Relaxed structures: R-3 BaSnF6(11-20) on Pmn21 Ag3PS4(010)

3 cells of BaSnF6(11-20) on 2 of Ag3PS4(010), with [0001] along [100]; the film is strained by +3.3% and +2.4% in the plane and −1.3% along its normal. The learned potential PET-MAD placed the film on the substrate, for up to three pairs of terminations. DFT then relaxed up to 6 Å on each side of the interface, with the rest of the substrate held and the rest of the film rigid, and the same atoms of each slab alone.

The interface (48 Ag, 15 Ba, 90 F, 16 P, 64 S and 15 Sn atoms), relaxed in r2SCAN+rVV10:
248
Lattice="0 7.5571 0 -12.9774 0 0 0 0 60.48" pbc="T T F"
S -6.92 2.116 7.82
S -0.432 2.116 7.82
S -6.921 5.45 7.827
S -0.432 5.45 7.827
Ag -9.123 1.743 8.799
Ag -2.635 1.743 8.799
Ag -9.127 5.804 8.809
Ag -2.638 5.804 8.809
P -12.803 3.782 8.863
S -10.75 3.775 8.863
P -6.315 3.782 8.863
S -4.261 3.775 8.863
Ag -6.659 0.006 9.282
Ag -0.17 0.006 9.282
S -10.489 0 9.872
S -4 0 9.872
S -7.201 3.778 10.757
S -0.712 3.778 10.757
Ag -9.858 3.776 11.258
Ag -3.369 3.776 11.258
P -9.559 0 11.718
P -3.07 0 11.718
S -7.51 7.554 11.696
S -1.022 7.554 11.696
Ag -12.65 2.185 12.369
Ag -6.161 2.185 12.369
Ag -12.65 5.371 12.37
Ag -6.161 5.371 12.37
S -10.201 1.675 12.727
S -3.712 1.675 12.727
S -10.201 5.882 12.727
S -3.712 5.882 12.727
S -6.957 2.103 14.855
S -0.468 2.103 14.855
S -6.957 5.454 14.855
S -0.468 5.454 14.855
Ag -9.396 1.687 15.173
Ag -2.907 1.687 15.173
Ag -9.396 5.87 15.173
Ag -2.907 5.87 15.173
P -12.811 3.778 15.88
S -10.771 3.778 15.897
P -6.322 3.778 15.88
S -4.282 3.778 15.897
Ag -6.51 0 16.215
Ag -0.021 0 16.215
S -10.432 0 16.695
S -3.943 0 16.695
S -7.188 3.778 17.741
S -0.699 3.778 17.741
Ag -9.754 3.778 18.221
Ag -3.265 3.778 18.221
S -7.527 0 18.539
S -1.038 0 18.539
P -9.566 0 18.557
P -3.078 0 18.557
Ag -12.64 2.092 19.263
Ag -6.152 2.092 19.263
Ag -12.64 5.465 19.263
Ag -6.152 5.465 19.263
S -10.201 1.675 19.581
S -3.712 1.675 19.581
S -10.201 5.882 19.581
S -3.712 5.882 19.581
S -6.957 2.103 21.71
S -0.468 2.103 21.71
S -6.957 5.454 21.71
S -0.468 5.454 21.71
Ag -9.396 1.687 22.028
Ag -2.907 1.687 22.028
Ag -9.396 5.87 22.028
Ag -2.907 5.87 22.028
P -12.811 3.778 22.734
P -6.322 3.778 22.734
S -10.771 3.778 22.752
S -4.282 3.778 22.752
Ag -6.51 0 23.07
Ag -0.021 0 23.07
S -10.432 0 23.549
S -3.943 0 23.549
S -7.188 3.778 24.596
S -0.699 3.778 24.596
Ag -9.754 3.778 25.076
Ag -3.265 3.778 25.076
P -9.566 0 25.412
S -7.527 0 25.394
P -3.078 0 25.412
S -1.038 0 25.394
Ag -12.64 2.092 26.118
Ag -6.152 2.092 26.118
Ag -12.64 5.465 26.118
Ag -6.152 5.465 26.118
S -10.201 1.675 26.436
S -3.712 1.675 26.436
S -10.201 5.882 26.436
S -3.712 5.882 26.436
S -6.957 2.103 28.564
S -0.468 2.103 28.564
S -6.957 5.454 28.564
S -0.468 5.454 28.564
Ag -2.908 1.584 28.915
Ag -9.396 1.701 28.874
Ag -2.91 5.843 28.875
Ag -9.393 5.951 28.912
S -4.274 3.738 29.587
P -12.805 3.778 29.582
S -10.761 3.806 29.591
P -6.316 3.78 29.581
Ag -0.089 0.003 29.983
Ag -6.594 7.549 30.013
S -10.438 0.07 30.432
S -3.989 7.467 30.414
S -7.215 3.823 31.442
S -0.705 3.749 31.456
Ag -3.306 3.699 31.953
Ag -9.769 3.93 31.957
P -9.603 0.159 32.332
S -1.083 7.274 32.323
P -3.136 7.423 32.302
S -7.539 0.291 32.385
Ag -12.612 1.722 32.477
Ag -12.251 5.416 32.573
Ag -6.189 5.767 32.634
Ag -5.837 2.257 32.73
S -3.608 1.561 33.326
S -10.288 1.845 33.308
S -3.824 5.762 33.338
S -10.066 6.037 33.389
F -7.59 5.164 35.106
F -12.088 0.039 35.272
F -6.355 2.541 35.353
F -3.311 3.105 35.509
F -2.033 0.15 35.588
F -10.866 4.677 35.639
F -0.368 5.213 36.202
F -4.582 0.373 36.285
F -8.82 2.612 36.262
Sn -7.269 3.836 36.523
Sn -2.973 1.507 36.636
Sn -11.682 6.209 36.594
Ba -7.261 0.064 36.703
Ba -2.964 5.39 36.749
Ba -11.554 2.348 36.767
F -5.698 5.019 36.882
F -10.023 7.305 36.852
F -1.261 2.449 36.982
F -8.3 5.057 37.703
F -12.613 7.475 37.829
F -3.986 2.62 37.914
F -6.801 2.611 38.02
F -2.577 0.231 38.143
F -11.253 5.066 38.158
F -5.578 0.022 38.803
F -9.858 2.551 38.81
F -1.235 5.097 38.823
F -8.351 0.142 39.179
F -12.647 2.63 39.233
F -4.013 5.189 39.213
F -10.924 0.126 39.9
F -2.268 2.633 39.928
F -6.617 5.164 39.903
Ba -9.461 5.123 40.245
Ba -0.813 0.098 40.272
Sn -9.438 1.348 40.323
Ba -5.115 2.617 40.283
Sn -0.785 3.869 40.309
Sn -5.121 6.389 40.319
F -3.643 0.092 40.689
F -7.969 2.611 40.689
F -12.294 5.13 40.689
F -6.211 0.063 41.4
F -10.537 2.582 41.4
F -1.885 5.101 41.4
F -9.034 0.103 41.793
F -0.383 2.622 41.793
F -4.708 5.141 41.793
F -12.016 0.068 42.418
F -3.364 2.587 42.418
F -7.69 5.106 42.418
F -1.867 0.104 42.808
F -6.193 2.623 42.808
F -10.518 5.142 42.808
F -4.436 0.088 43.522
F -8.761 2.607 43.522
F -0.11 5.126 43.522
Ba -7.278 0.085 43.912
Sn -2.954 1.345 43.912
Ba -11.604 2.604 43.912
Sn -7.28 3.864 43.912
Ba -2.953 5.123 43.912
Sn -11.606 6.383 43.912
F -10.132 0.092 44.302
F -1.48 2.611 44.302
F -5.806 5.13 44.302
F -12.7 0.063 45.012
F -4.048 2.582 45.012
F -8.374 5.101 45.012
F -2.545 0.103 45.405
F -6.871 2.622 45.405
F -11.197 5.141 45.405
F -5.527 0.068 46.031
F -9.853 2.587 46.031
F -1.201 5.106 46.031
F -8.356 0.104 46.42
F -12.681 2.623 46.42
F -4.03 5.142 46.42
F -10.924 0.088 47.134
F -2.273 2.607 47.134
F -6.598 5.126 47.134
Sn -9.444 1.343 47.508
Sn -0.792 3.862 47.508
Sn -5.118 6.381 47.508
Ba -0.776 0.078 47.586
Ba -5.102 2.597 47.586
Ba -9.428 5.116 47.586
F -3.631 0.056 47.921
F -7.957 2.575 47.921
F -12.283 5.094 47.921
F -6.22 0.047 48.614
F -10.546 2.566 48.614
F -1.895 5.085 48.614
F -9.004 0.13 49.01
F -0.353 2.649 49.01
F -4.678 5.168 49.01
F -11.987 0.069 49.763
F -3.335 2.588 49.763
F -7.661 5.107 49.763
F -1.942 0.146 50.044
F -6.268 2.665 50.044
F -10.593 5.184 50.044
F -4.571 0.291 50.928
F -8.897 2.81 50.928
F -0.245 5.329 50.928
Ba -7.297 0.091 51.085
Ba -11.622 2.61 51.085
Ba -2.971 5.129 51.085
Sn -2.914 1.359 51.294
Sn -7.24 3.878 51.294
Sn -11.565 6.397 51.294
F -1.289 2.482 51.614
F -5.615 5.001 51.614
F -9.941 7.52 51.614
F -12.429 0.224 52.378
F -3.778 2.743 52.378
F -8.104 5.262 52.378
F -6.912 2.445 52.597
F -11.238 4.964 52.597
F -2.586 7.483 52.597

The strained slab of R-3 BaSnF6(11-20) alone (15 Ba, 90 F and 15 Sn atoms), relaxed in r2SCAN+rVV10:
120
Lattice="0 7.5571 0 -12.9774 0 0 0 0 30.72" pbc="T T F"
F -11.975 0.222 6.7
F -3.325 2.742 6.7
F -7.651 5.261 6.701
F -6.453 2.459 6.928
F -10.78 4.977 6.928
F -2.128 7.497 6.927
F -4.62 0.208 7.695
F -8.945 2.726 7.695
F -0.294 5.246 7.695
Sn -2.994 1.32 8.009
Sn -7.319 3.839 8.009
Sn -11.645 6.357 8.009
Ba -7.265 0.062 8.197
Ba -11.591 2.579 8.197
Ba -2.94 5.1 8.197
F -1.338 2.39 8.358
F -5.665 4.91 8.358
F -9.99 7.427 8.357
F -12.617 0.02 9.246
F -3.965 2.539 9.246
F -8.292 5.058 9.247
F -2.569 0.09 9.53
F -6.895 2.609 9.53
F -11.222 5.127 9.53
F -5.561 0.035 10.266
F -9.886 2.554 10.266
F -1.235 5.073 10.265
F -8.338 0.129 10.659
F -12.664 2.648 10.659
F -4.012 5.167 10.659
F -10.928 0.117 11.359
F -2.276 2.636 11.358
F -6.602 5.155 11.358
Ba -0.805 0.089 11.702
Ba -5.131 2.608 11.702
Ba -9.457 5.127 11.702
Sn -9.441 1.346 11.768
Sn -0.789 3.865 11.768
Sn -5.115 6.384 11.768
F -3.641 0.089 12.138
F -7.967 2.608 12.138
F -12.293 5.127 12.138
F -6.209 0.06 12.849
F -10.535 2.579 12.849
F -1.883 5.098 12.849
F -9.033 0.099 13.242
F -0.381 2.619 13.242
F -4.707 5.138 13.242
F -12.014 0.064 13.867
F -3.363 2.583 13.867
F -7.689 5.102 13.867
F -1.865 0.1 14.257
F -6.191 2.619 14.257
F -10.517 5.138 14.257
F -4.434 0.084 14.971
F -8.76 2.603 14.971
F -0.108 5.122 14.971
Ba -7.277 0.081 15.36
Sn -2.953 1.342 15.36
Ba -11.603 2.6 15.36
Sn -7.278 3.861 15.36
Ba -2.951 5.119 15.36
Sn -11.604 6.38 15.36
F -10.13 0.089 15.75
F -1.478 2.608 15.75
F -5.804 5.127 15.75
F -12.698 0.06 16.461
F -4.046 2.579 16.461
F -8.372 5.098 16.461
F -2.544 0.099 16.854
F -6.87 2.619 16.854
F -11.195 5.138 16.854
F -5.526 0.064 17.479
F -9.851 2.583 17.479
F -1.2 5.102 17.479
F -8.354 0.1 17.869
F -12.68 2.619 17.869
F -4.028 5.138 17.869
F -10.923 0.084 18.583
F -2.271 2.603 18.583
F -6.597 5.122 18.583
Ba -0.775 0.075 19.035
Sn -9.442 1.339 18.957
Ba -5.101 2.594 19.035
Sn -0.79 3.858 18.957
Ba -9.427 5.113 19.035
Sn -5.116 6.377 18.957
F -3.63 0.052 19.369
F -7.956 2.571 19.369
F -12.281 5.09 19.369
F -6.219 0.044 20.063
F -10.545 2.563 20.063
F -1.893 5.082 20.063
F -9.003 0.126 20.459
F -0.351 2.645 20.459
F -4.677 5.164 20.459
F -11.985 0.065 21.212
F -3.334 2.584 21.212
F -7.66 5.103 21.212
F -1.94 0.142 21.493
F -6.266 2.661 21.493
F -10.592 5.18 21.493
F -4.569 0.288 22.377
F -8.895 2.807 22.377
F -0.244 5.326 22.377
Ba -7.295 0.088 22.534
Ba -11.621 2.607 22.534
Ba -2.969 5.126 22.534
Sn -2.912 1.355 22.743
Sn -7.238 3.874 22.743
Sn -11.564 6.394 22.743
F -1.288 2.478 23.062
F -5.614 4.997 23.062
F -9.939 7.516 23.062
F -12.428 0.221 23.827
F -3.776 2.74 23.827
F -8.102 5.259 23.827
F -6.91 2.442 24.046
F -11.236 4.961 24.046
F -2.585 7.48 24.046
